Relaxed structures from a DFT study of CH3F adsorbed on Al-terminated Al3Ti(110)

They can include metastable forms and reference structures, such as a clean host or a free molecule. Learned potentials proposed many of the starting structures, and made any amorphous part.

A slab (Al66CFH3Ti18), relaxed in rev-vdW-DF2 with the first 48 atoms held:
89
Lattice="10.842 0 0 -2.7105 12.9145 0 0 0 25" pbc="T T F"
Al 1.355 2.152 6
Al 4.066 2.152 6
Al 6.776 2.152 6
Al 9.487 2.152 6
Al -1.355 6.457 6
Al 1.355 6.457 6
Al 4.066 6.457 6
Al 6.776 6.457 6
Al -1.355 10.762 6
Al 1.355 10.762 6
Al 4.066 10.762 6
Al 6.776 10.762 6
Al 0 0 7.355
Ti 2.711 0 7.355
Al 5.421 0 7.355
Ti 8.132 0 7.355
Ti 0 4.305 7.355
Al 2.71 4.305 7.355
Ti 5.421 4.305 7.355
Al 8.132 4.305 7.355
Al 0 8.61 7.355
Ti 2.711 8.61 7.355
Al 5.421 8.61 7.355
Ti 8.131 8.61 7.355
Al 1.355 2.152 8.71
Al 4.066 2.152 8.71
Al 6.776 2.152 8.71
Al 9.487 2.152 8.71
Al -1.355 6.457 8.71
Al 1.355 6.457 8.71
Al 4.066 6.457 8.71
Al 6.776 6.457 8.71
Al -1.355 10.762 8.71
Al 1.355 10.762 8.71
Al 4.066 10.762 8.71
Al 6.776 10.762 8.71
Ti 0 0 10.066
Al 2.711 0 10.066
Ti 5.421 0 10.066
Al 8.132 0 10.066
Al 0 4.305 10.066
Ti 2.71 4.305 10.066
Al 5.421 4.305 10.066
Ti 8.132 4.305 10.066
Ti 0 8.61 10.066
Al 2.711 8.61 10.066
Ti 5.421 8.61 10.066
Al 8.131 8.61 10.066
Al 1.356 2.153 11.408
Al 4.066 2.152 11.41
Al 6.776 2.151 11.407
Al 9.486 2.152 11.41
Al 1.356 6.457 11.408
Al 4.066 6.458 11.409
Al 6.776 6.457 11.408
Al 9.486 6.456 11.407
Al -1.356 10.762 11.406
Al 1.354 10.762 11.397
Al 4.066 10.763 11.406
Al 6.777 10.764 11.4
Ti 2.711 -0.001 12.783
Ti 0 4.305 12.784
Ti 5.421 4.307 12.782
Ti 2.708 8.614 12.78
Ti 8.13 8.609 12.779
Ti 5.423 12.909 12.781
Al 0.002 0.005 12.957
Al 2.71 4.306 12.962
Al 8.132 4.306 12.959
Al -0.004 8.602 12.954
Al 5.417 8.617 12.978
Al 2.715 12.902 12.977
Al 1.343 10.748 14.036
Al 6.782 10.769 14.042
Al 1.355 2.153 14.061
Al 4.067 2.155 14.062
Al 6.777 2.157 14.053
Al 9.485 2.151 14.062
Al 1.356 6.46 14.061
Al 4.063 6.46 14.061
Al 6.775 6.456 14.06
Al 9.485 6.457 14.061
Al -1.358 10.76 14.057
Al 4.063 10.756 14.101
F 3.994 10.925 16.416
H 4.749 12.817 16.646
H 2.951 12.654 16.77
C 3.92 12.214 17.038
H 4.008 12.044 18.116

A slab (Al66CFH3Ti18), relaxed in rev-vdW-DF2 with the first 48 atoms held:
89
Lattice="10.842 0 0 -2.7105 12.9145 0 0 0 25" pbc="T T F"
Al 1.355 2.152 6
Al 4.066 2.152 6
Al 6.776 2.152 6
Al 9.487 2.152 6
Al -1.355 6.457 6
Al 1.355 6.457 6
Al 4.066 6.457 6
Al 6.776 6.457 6
Al -1.355 10.762 6
Al 1.355 10.762 6
Al 4.066 10.762 6
Al 6.776 10.762 6
Al 0 0 7.355
Ti 2.711 0 7.355
Al 5.421 0 7.355
Ti 8.132 0 7.355
Ti 0 4.305 7.355
Al 2.71 4.305 7.355
Ti 5.421 4.305 7.355
Al 8.132 4.305 7.355
Al 0 8.61 7.355
Ti 2.711 8.61 7.355
Al 5.421 8.61 7.355
Ti 8.131 8.61 7.355
Al 1.355 2.152 8.71
Al 4.066 2.152 8.71
Al 6.776 2.152 8.71
Al 9.487 2.152 8.71
Al -1.355 6.457 8.71
Al 1.355 6.457 8.71
Al 4.066 6.457 8.71
Al 6.776 6.457 8.71
Al -1.355 10.762 8.71
Al 1.355 10.762 8.71
Al 4.066 10.762 8.71
Al 6.776 10.762 8.71
Ti 0 0 10.066
Al 2.711 0 10.066
Ti 5.421 0 10.066
Al 8.132 0 10.066
Al 0 4.305 10.066
Ti 2.71 4.305 10.066
Al 5.421 4.305 10.066
Ti 8.132 4.305 10.066
Ti 0 8.61 10.066
Al 2.711 8.61 10.066
Ti 5.421 8.61 10.066
Al 8.131 8.61 10.066
Al 1.355 2.153 11.405
Al 4.067 2.152 11.398
Al 6.776 2.152 11.406
Al 9.486 2.154 11.4
Al -1.354 6.457 11.409
Al 1.355 6.456 11.408
Al 4.065 6.457 11.41
Al 6.775 6.458 11.408
Al -1.355 10.763 11.41
Al 1.355 10.762 11.408
Al 4.067 10.761 11.407
Al 6.777 10.762 11.408
Ti 2.713 0.005 12.78
Ti 8.133 -0.001 12.779
Ti -0.002 4.299 12.781
Ti 5.42 4.304 12.783
Ti 2.711 8.611 12.782
Ti 8.131 8.611 12.784
Al 0.004 0.007 12.977
Al 2.706 4.292 12.977
Al 8.129 4.309 12.957
Al -0.001 8.612 12.961
Al 5.421 8.61 12.96
Al 2.714 12.908 12.954
Al 4.078 2.138 14.038
Al 9.48 2.159 14.042
Al 1.358 2.146 14.1
Al 6.779 2.151 14.056
Al -1.353 6.456 14.06
Al 1.353 6.462 14.054
Al 4.064 6.459 14.061
Al 6.776 6.458 14.062
Al -1.352 10.765 14.063
Al 1.354 10.766 14.06
Al 4.066 10.762 14.061
Al 6.777 10.761 14.06
F 1.419 2.321 16.417
H 0.559 4.171 16.617
H 2.354 4.098 16.823
C 1.398 3.609 17.046
H 1.27 3.43 18.118

A slab (Al66CFH3Ti18), relaxed in rev-vdW-DF2 with the first 48 atoms held:
89
Lattice="10.842 0 0 -2.7105 12.9145 0 0 0 25" pbc="T T F"
Al 1.355 2.152 6
Al 4.066 2.152 6
Al 6.776 2.152 6
Al 9.487 2.152 6
Al -1.355 6.457 6
Al 1.355 6.457 6
Al 4.066 6.457 6
Al 6.776 6.457 6
Al -1.355 10.762 6
Al 1.355 10.762 6
Al 4.066 10.762 6
Al 6.776 10.762 6
Al 0 0 7.355
Ti 2.711 0 7.355
Al 5.421 0 7.355
Ti 8.132 0 7.355
Ti 0 4.305 7.355
Al 2.71 4.305 7.355
Ti 5.421 4.305 7.355
Al 8.132 4.305 7.355
Al 0 8.61 7.355
Ti 2.711 8.61 7.355
Al 5.421 8.61 7.355
Ti 8.131 8.61 7.355
Al 1.355 2.152 8.71
Al 4.066 2.152 8.71
Al 6.776 2.152 8.71
Al 9.487 2.152 8.71
Al -1.355 6.457 8.71
Al 1.355 6.457 8.71
Al 4.066 6.457 8.71
Al 6.776 6.457 8.71
Al -1.355 10.762 8.71
Al 1.355 10.762 8.71
Al 4.066 10.762 8.71
Al 6.776 10.762 8.71
Ti 0 0 10.066
Al 2.711 0 10.066
Ti 5.421 0 10.066
Al 8.132 0 10.066
Al 0 4.305 10.066
Ti 2.71 4.305 10.066
Al 5.421 4.305 10.066
Ti 8.132 4.305 10.066
Ti 0 8.61 10.066
Al 2.711 8.61 10.066
Ti 5.421 8.61 10.066
Al 8.131 8.61 10.066
Al 1.355 2.154 11.409
Al 4.066 2.152 11.408
Al 6.775 2.152 11.407
Al 9.487 2.152 11.408
Al 1.355 6.458 11.406
Al 4.067 6.459 11.4
Al 6.776 6.457 11.406
Al 9.486 6.457 11.398
Al -1.355 10.762 11.41
Al 1.355 10.761 11.408
Al 4.065 10.762 11.41
Al 6.777 10.763 11.408
Ti 2.711 0.002 12.782
Ti 8.132 0 12.784
Ti -0.002 4.31 12.781
Ti 5.42 4.304 12.779
Ti 2.713 8.604 12.781
Ti 8.133 8.609 12.783
Al 0 0.001 12.962
Al 5.422 0.001 12.959
Al 2.707 4.312 12.977
Al 8.128 4.298 12.954
Al 0.005 8.597 12.978
Al 5.424 8.614 12.957
Al 9.475 6.443 14.038
Al 4.073 6.463 14.04
Al 1.353 2.155 14.062
Al 4.065 2.151 14.061
Al 6.775 2.152 14.061
Al 9.488 2.155 14.061
Al 1.353 6.451 14.102
Al 6.774 6.456 14.057
Al -1.354 10.764 14.062
Al 1.357 10.766 14.054
Al 4.064 10.761 14.061
Al 6.777 10.762 14.061
F 1.299 6.615 16.419
H 2.254 8.42 16.6
H 0.47 8.425 16.9
C 1.413 7.89 17.064
H 1.589 7.686 18.125

A slab (Al66CFH3Ti18), relaxed in rev-vdW-DF2 with the first 48 atoms held:
89
Lattice="10.842 0 0 -2.7105 12.9145 0 0 0 25" pbc="T T F"
Al 1.355 2.152 6
Al 4.066 2.152 6
Al 6.776 2.152 6
Al 9.487 2.152 6
Al -1.355 6.457 6
Al 1.355 6.457 6
Al 4.066 6.457 6
Al 6.776 6.457 6
Al -1.355 10.762 6
Al 1.355 10.762 6
Al 4.066 10.762 6
Al 6.776 10.762 6
Al 0 0 7.355
Ti 2.711 0 7.355
Al 5.421 0 7.355
Ti 8.132 0 7.355
Ti 0 4.305 7.355
Al 2.71 4.305 7.355
Ti 5.421 4.305 7.355
Al 8.132 4.305 7.355
Al 0 8.61 7.355
Ti 2.711 8.61 7.355
Al 5.421 8.61 7.355
Ti 8.131 8.61 7.355
Al 1.355 2.152 8.71
Al 4.066 2.152 8.71
Al 6.776 2.152 8.71
Al 9.487 2.152 8.71
Al -1.355 6.457 8.71
Al 1.355 6.457 8.71
Al 4.066 6.457 8.71
Al 6.776 6.457 8.71
Al -1.355 10.762 8.71
Al 1.355 10.762 8.71
Al 4.066 10.762 8.71
Al 6.776 10.762 8.71
Ti 0 0 10.066
Al 2.711 0 10.066
Ti 5.421 0 10.066
Al 8.132 0 10.066
Al 0 4.305 10.066
Ti 2.71 4.305 10.066
Al 5.421 4.305 10.066
Ti 8.132 4.305 10.066
Ti 0 8.61 10.066
Al 2.711 8.61 10.066
Ti 5.421 8.61 10.066
Al 8.131 8.61 10.066
Al 1.356 2.153 11.407
Al 4.066 2.152 11.408
Al 6.776 2.151 11.409
Al 9.486 2.153 11.408
Al -1.356 6.457 11.408
Al 1.356 6.457 11.41
Al 4.066 6.459 11.407
Al 6.776 6.458 11.41
Al -1.355 10.762 11.406
Al 1.354 10.761 11.4
Al 4.066 10.762 11.406
Al 6.778 10.763 11.397
Ti 2.712 0.001 12.779
Ti 0 4.305 12.784
Ti 5.421 4.303 12.782
Ti 2.709 8.616 12.781
Ti 8.131 8.61 12.783
Ti 5.423 12.91 12.78
Al 0.004 0.007 12.954
Al 2.71 4.304 12.959
Al 8.132 4.304 12.962
Al -0.002 8.605 12.957
Al 5.416 8.623 12.977
Al 2.714 12.907 12.978
Al 1.349 10.755 14.042
Al 6.788 10.777 14.036
Al 6.779 2.15 14.061
Al 9.486 2.15 14.061
Al 1.357 2.152 14.061
Al 4.067 2.153 14.061
Al -1.356 6.457 14.061
Al 1.357 6.459 14.062
Al 4.065 6.453 14.053
Al 6.775 6.455 14.062
Al -1.353 10.764 14.057
Al 4.069 10.769 14.101
F 4.131 10.601 16.42
H 3.373 8.71 16.648
H 5.17 8.872 16.78
C 4.2 9.313 17.043
H 4.108 9.484 18.121

A slab (Al66CFH3Ti18), relaxed in rev-vdW-DF2 with the first 48 atoms held:
89
Lattice="10.842 0 0 -2.7105 12.9145 0 0 0 25" pbc="T T F"
Al 1.355 2.152 6
Al 4.066 2.152 6
Al 6.776 2.152 6
Al 9.487 2.152 6
Al -1.355 6.457 6
Al 1.355 6.457 6
Al 4.066 6.457 6
Al 6.776 6.457 6
Al -1.355 10.762 6
Al 1.355 10.762 6
Al 4.066 10.762 6
Al 6.776 10.762 6
Al 0 0 7.355
Ti 2.711 0 7.355
Al 5.421 0 7.355
Ti 8.132 0 7.355
Ti 0 4.305 7.355
Al 2.71 4.305 7.355
Ti 5.421 4.305 7.355
Al 8.132 4.305 7.355
Al 0 8.61 7.355
Ti 2.711 8.61 7.355
Al 5.421 8.61 7.355
Ti 8.131 8.61 7.355
Al 1.355 2.152 8.71
Al 4.066 2.152 8.71
Al 6.776 2.152 8.71
Al 9.487 2.152 8.71
Al -1.355 6.457 8.71
Al 1.355 6.457 8.71
Al 4.066 6.457 8.71
Al 6.776 6.457 8.71
Al -1.355 10.762 8.71
Al 1.355 10.762 8.71
Al 4.066 10.762 8.71
Al 6.776 10.762 8.71
Ti 0 0 10.066
Al 2.711 0 10.066
Ti 5.421 0 10.066
Al 8.132 0 10.066
Al 0 4.305 10.066
Ti 2.71 4.305 10.066
Al 5.421 4.305 10.066
Ti 8.132 4.305 10.066
Ti 0 8.61 10.066
Al 2.711 8.61 10.066
Ti 5.421 8.61 10.066
Al 8.131 8.61 10.066
Al 1.354 2.152 11.397
Al 4.066 2.153 11.406
Al 6.777 2.154 11.4
Al 9.487 2.152 11.406
Al -1.355 6.458 11.408
Al 1.356 6.457 11.41
Al 4.066 6.456 11.407
Al 6.775 6.457 11.41
Al -1.355 10.762 11.408
Al 1.355 10.763 11.409
Al 4.065 10.762 11.408
Al 6.775 10.761 11.407
Ti 2.708 0.005 12.78
Ti 8.13 0 12.779
Ti 0.001 4.304 12.783
Ti 5.423 4.299 12.781
Ti 2.71 8.611 12.782
Ti 8.131 8.61 12.784
Al 5.417 0.008 12.977
Al 2.715 4.292 12.977
Al 8.134 4.309 12.957
Al 0 8.611 12.962
Al 5.421 8.611 12.959
Al 8.128 12.907 12.954
Al 1.343 2.138 14.036
Al 6.782 2.159 14.042
Al 4.063 2.146 14.101
Al 9.484 2.151 14.057
Al -1.355 6.458 14.061
Al 1.357 6.46 14.062
Al 4.067 6.462 14.053
Al 6.774 6.456 14.062
Al -1.354 10.765 14.061
Al 1.352 10.765 14.061
Al 4.065 10.761 14.061
Al 6.775 10.762 14.061
F 3.999 2.318 16.421
H 4.777 4.201 16.646
H 2.978 4.059 16.777
C 3.943 3.608 17.042
H 4.033 3.439 18.12
